Relaxed structures: P212121 BaSiO3(001) on P-3m1 CaMg2Bi2(01-11)

3 cells of BaSiO3(001) on 2 of CaMg2Bi2(01-11), with [100] along [2-1-10]; the film is strained by +3.8% and +3.6% in the plane and −2.4% along its normal. The learned potential PET-MAD placed the film on the substrate, for up to three pairs of terminations. DFT then relaxed up to 6 Å on each side of the interface, with the rest of the substrate held and the rest of the film rigid, and the same atoms of each slab alone.

The interface (18 Ba, 28 Bi, 14 Ca, 28 Mg, 54 O and 18 Si atoms), relaxed in r2SCAN+rVV10:
160
Lattice="4.7341 0 0 0 17.3598 0 0 0 57.6" pbc="T T F"
Bi 2.368 5.555 7.186
Bi 0.001 14.235 7.186
Mg 0.001 5.758 8.782
Mg 2.368 14.438 8.782
Mg 2.368 7.734 8.973
Mg 0.001 16.414 8.973
Ca 2.37 3.083 9.189
Ca 0.003 11.763 9.189
Bi 2.369 0.003 10.321
Bi 0.002 8.682 10.321
Bi 0 3.921 11.12
Bi 2.367 12.6 11.12
Mg 0.003 6.594 12.392
Mg 2.37 15.274 12.392
Ca 0.003 0.971 12.559
Ca 2.37 9.651 12.559
Mg 2.367 4.152 12.733
Mg 0 12.832 12.733
Bi 2.367 6.763 14.132
Bi 0 15.443 14.132
Bi 2.367 1.986 14.673
Bi 0 10.666 14.673
Mg 2.367 4.597 16.072
Mg 0 13.277 16.072
Ca 0 7.746 16.209
Ca 2.367 16.426 16.209
Mg 0 2.216 16.347
Mg 2.367 10.896 16.347
Bi 0 4.827 17.746
Bi 2.367 13.506 17.746
Bi 0 0.049 18.287
Bi 2.367 8.729 18.287
Mg 0 2.66 19.686
Mg 2.367 11.34 19.686
Ca 2.367 5.809 19.823
Ca 0 14.489 19.823
Mg 2.367 0.279 19.96
Mg 0 8.959 19.96
Bi 2.367 2.89 21.36
Bi 0 11.57 21.36
Bi 0 6.793 21.9
Bi 2.367 15.473 21.9
Mg 2.367 0.724 23.299
Mg 0 9.404 23.299
Ca 0 3.873 23.437
Ca 2.367 12.553 23.437
Mg 2.367 7.022 23.574
Mg 0 15.702 23.574
Bi 0 0.954 24.973
Bi 2.367 9.633 24.973
Bi 2.367 4.856 25.514
Bi 0 13.536 25.514
Mg 4.733 16.117 26.77
Ca 2.369 1.952 26.964
Mg 2.362 7.548 27.056
Ca 0 10.596 27.073
Mg 4.734 5.222 27.234
Mg 2.366 13.632 27.273
Bi 2.366 16.372 28.362
Bi 4.728 7.843 28.712
Bi 0.005 2.858 29.07
Bi 2.366 11.519 29.363
Ca 4.733 17.248 30.172
Mg 4.734 12.753 30.369
Mg 2.373 3.417 30.556
Mg 0.006 5.652 30.572
Mg 2.37 14.631 30.746
Ca 2.265 8.637 31.504
Bi 2.379 5.596 32.165
Bi 0.005 14.902 32.252
O 2.196 8.947 33.61
O 2.261 2.103 34.486
O 2.319 13.678 34.678
Ba 0.05 0.438 34.82
Ba 0.032 12.289 34.829
Ba 0.004 5.921 34.851
Si 2.487 9.282 35.165
O 2.333 16.468 35.294
O 2.32 4.805 35.435
O 4.041 8.82 35.53
O 2.288 10.835 35.526
Si 2.611 3.213 35.562
Si 2.639 14.918 35.613
O 4.276 3.153 35.86
O 4.295 14.879 35.952
O 1.657 8.332 36.261
Si 0.134 8.453 36.939
O 1.907 2.817 37.035
O 1.927 14.615 37.111
Si 0.264 2.75 37.312
O 4.542 6.928 37.38
Si 0.292 14.465 37.388
O 4.663 1.207 37.604
O 4.723 12.901 37.661
Ba 2.335 5.551 38.127
O 4.727 9.557 38.102
Ba 2.39 11.45 38.087
Ba 2.386 17.206 38.151
O 4.652 3.875 38.406
O 4.653 15.55 38.505
O 2.227 1.079 40.396
O 2.227 6.865 40.396
O 2.227 12.652 40.396
Ba 4.485 2.823 40.73
Ba 4.485 8.61 40.73
Ba 4.485 14.396 40.73
O 2.198 4.256 41.25
O 2.198 10.043 41.25
O 2.198 15.829 41.25
Si 1.895 0.019 41.551
Si 1.895 5.806 41.551
Si 1.895 11.592 41.551
O 0.265 0.135 41.907
O 0.265 5.922 41.907
O 0.265 11.709 41.907
O 2.633 0.45 42.982
O 2.633 6.236 42.982
O 2.633 12.023 42.982
Si 4.263 0.567 43.339
Si 4.263 6.354 43.339
Si 4.263 12.14 43.339
O 4.565 2.117 43.638
O 4.565 7.903 43.638
O 4.565 13.69 43.638
Ba 2.117 3.549 44.158
Ba 2.117 9.336 44.158
Ba 2.117 15.122 44.158
O 4.594 5.296 44.495
O 4.594 11.083 44.495
O 4.594 16.869 44.495
O 2.207 2.416 46.453
O 2.207 8.203 46.453
O 2.207 13.989 46.453
Ba 0.026 0.668 46.812
Ba 0.026 6.454 46.812
Ba 0.026 12.241 46.812
O 2.335 5.017 47.416
O 2.335 10.804 47.416
O 2.335 16.59 47.416
Si 2.591 3.432 47.632
Si 2.591 9.218 47.632
Si 2.591 15.005 47.632
O 4.216 3.228 47.931
O 4.216 9.015 47.931
O 4.216 14.802 47.931
O 1.849 3 49.057
O 1.849 8.787 49.057
O 1.849 14.573 49.057
Si 0.203 2.934 49.431
Si 0.203 8.721 49.431
Si 0.203 14.508 49.431
O 4.652 1.382 49.757
O 4.652 7.169 49.757
O 4.652 12.955 49.757
Ba 2.388 5.677 50.136
Ba 2.388 11.463 50.136
Ba 2.388 17.25 50.136
O 4.613 4.156 50.398
O 4.613 9.943 50.398
O 4.613 15.729 50.398

The slab of P-3m1 CaMg2Bi2(01-11) alone (28 Bi, 14 Ca and 28 Mg atoms), relaxed in r2SCAN+rVV10:
70
Lattice="4.7341 0 0 0 17.3598 0 0 0 38.4" pbc="T T F"
Bi 2.368 5.555 6.577
Bi 0.001 14.235 6.577
Mg 0.001 5.758 8.174
Mg 2.368 14.438 8.174
Mg 2.368 7.734 8.364
Mg 0.001 16.414 8.364
Ca 2.37 3.083 8.581
Ca 0.003 11.763 8.581
Bi 2.369 0.003 9.712
Bi 0.002 8.682 9.712
Bi 0 3.921 10.511
Bi 2.367 12.6 10.511
Mg 0.003 6.594 11.784
Mg 2.37 15.274 11.784
Ca 0.003 0.971 11.951
Ca 2.37 9.651 11.951
Mg 2.367 4.152 12.124
Mg 0 12.832 12.124
Bi 2.367 6.763 13.524
Bi 0 15.443 13.524
Bi 2.367 1.986 14.064
Bi 0 10.666 14.064
Mg 2.367 4.597 15.464
Mg 0 13.277 15.464
Ca 0 7.746 15.601
Ca 2.367 16.426 15.601
Mg 0 2.216 15.738
Mg 2.367 10.896 15.738
Bi 0 4.827 17.137
Bi 2.367 13.506 17.137
Bi 0 0.049 17.678
Bi 2.367 8.729 17.678
Mg 0 2.66 19.077
Mg 2.367 11.34 19.077
Ca 2.367 5.809 19.215
Ca 0 14.489 19.215
Mg 2.367 0.279 19.352
Mg 0 8.959 19.352
Bi 2.367 2.89 20.751
Bi 0 11.57 20.751
Bi 0 6.793 21.292
Bi 2.367 15.473 21.292
Mg 2.367 0.724 22.691
Mg 0 9.404 22.691
Ca 0 3.873 22.828
Ca 2.367 12.553 22.828
Mg 2.367 7.022 22.965
Mg 0 15.702 22.965
Bi 0 0.954 24.365
Bi 2.367 9.633 24.365
Bi 2.367 4.856 24.905
Bi 0 13.536 24.905
Mg 2.366 7.464 26.233
Mg 4.733 16.143 26.233
Ca 2.367 1.956 26.479
Ca 0 10.636 26.479
Mg 0 5.02 26.657
Mg 2.367 13.7 26.657
Bi 4.733 7.702 27.87
Bi 2.366 16.382 27.87
Bi 4.733 2.901 28.685
Bi 2.366 11.581 28.685
Ca 2.366 8.518 29.789
Ca 4.733 17.198 29.789
Mg 2.366 3.912 30.003
Mg 4.733 12.591 30.003
Mg 4.733 5.884 30.262
Mg 2.366 14.564 30.262
Bi 2.366 6.069 31.816
Bi 4.733 14.749 31.816

The strained slab of P212121 BaSiO3(001) alone (18 Ba, 54 O and 18 Si atoms), relaxed in r2SCAN+rVV10:
90
Lattice="4.7341 0 0 0 17.3598 0 0 0 30.24" pbc="T T F"
O 2.273 2.233 7.155
O 2.273 8.018 7.157
O 2.273 13.805 7.156
Ba 0.03 0.686 7.453
Ba 0.03 6.473 7.455
Ba 0.031 12.26 7.453
O 2.311 4.999 7.828
O 2.31 10.786 7.824
O 2.31 16.573 7.822
Si 2.596 3.442 8.139
Si 2.595 9.23 8.139
Si 2.595 15.017 8.137
O 4.244 3.373 8.509
O 4.243 9.161 8.509
O 4.243 14.95 8.509
O 1.877 3.135 9.635
O 1.876 8.924 9.635
O 1.876 14.713 9.633
Si 0.251 2.941 9.935
Si 0.251 8.729 9.935
Si 0.251 14.516 9.934
O 4.72 1.358 10.157
O 4.721 7.146 10.158
O 4.721 12.932 10.154
Ba 2.411 5.697 10.764
Ba 2.412 11.485 10.763
Ba 2.412 17.271 10.763
O 4.608 3.97 11.107
O 4.606 9.758 11.107
O 4.606 15.543 11.107
O 2.248 1.082 13.071
O 2.248 6.868 13.071
O 2.248 12.655 13.071
Ba 4.505 2.826 13.406
Ba 4.505 8.613 13.406
Ba 4.505 14.4 13.406
O 2.219 4.259 13.925
O 2.219 10.046 13.925
O 2.219 15.832 13.925
Si 1.916 0.023 14.226
Si 1.916 5.809 14.226
Si 1.916 11.596 14.226
O 0.286 0.139 14.583
O 0.286 5.925 14.583
O 0.286 11.712 14.583
O 2.654 0.453 15.658
O 2.654 6.24 15.658
O 2.654 12.026 15.658
Si 4.284 0.571 16.015
Si 4.284 6.357 16.015
Si 4.284 12.144 16.015
O 4.586 2.12 16.314
O 4.586 7.907 16.314
O 4.586 13.693 16.314
Ba 2.138 3.553 16.834
Ba 2.138 9.339 16.834
Ba 2.138 15.126 16.834
O 4.615 5.3 17.171
O 4.615 11.086 17.171
O 4.615 16.873 17.171
O 2.228 2.42 19.129
O 2.228 8.206 19.129
O 2.228 13.993 19.129
Ba 0.047 0.671 19.488
Ba 0.047 6.458 19.488
Ba 0.047 12.244 19.488
O 2.355 5.021 20.091
O 2.355 10.807 20.091
O 2.355 16.594 20.091
Si 2.612 3.435 20.308
Si 2.612 9.222 20.308
Si 2.612 15.008 20.308
O 4.236 3.232 20.606
O 4.236 9.018 20.606
O 4.236 14.805 20.606
O 1.869 3.003 21.733
O 1.869 8.79 21.733
O 1.869 14.577 21.733
Si 0.224 2.938 22.107
Si 0.224 8.724 22.107
Si 0.224 14.511 22.107
O 4.673 1.385 22.433
O 4.673 7.172 22.433
O 4.673 12.959 22.433
Ba 2.409 5.68 22.812
Ba 2.409 11.466 22.812
Ba 2.409 17.253 22.812
O 4.634 4.159 23.074
O 4.634 9.946 23.074
O 4.634 15.733 23.074
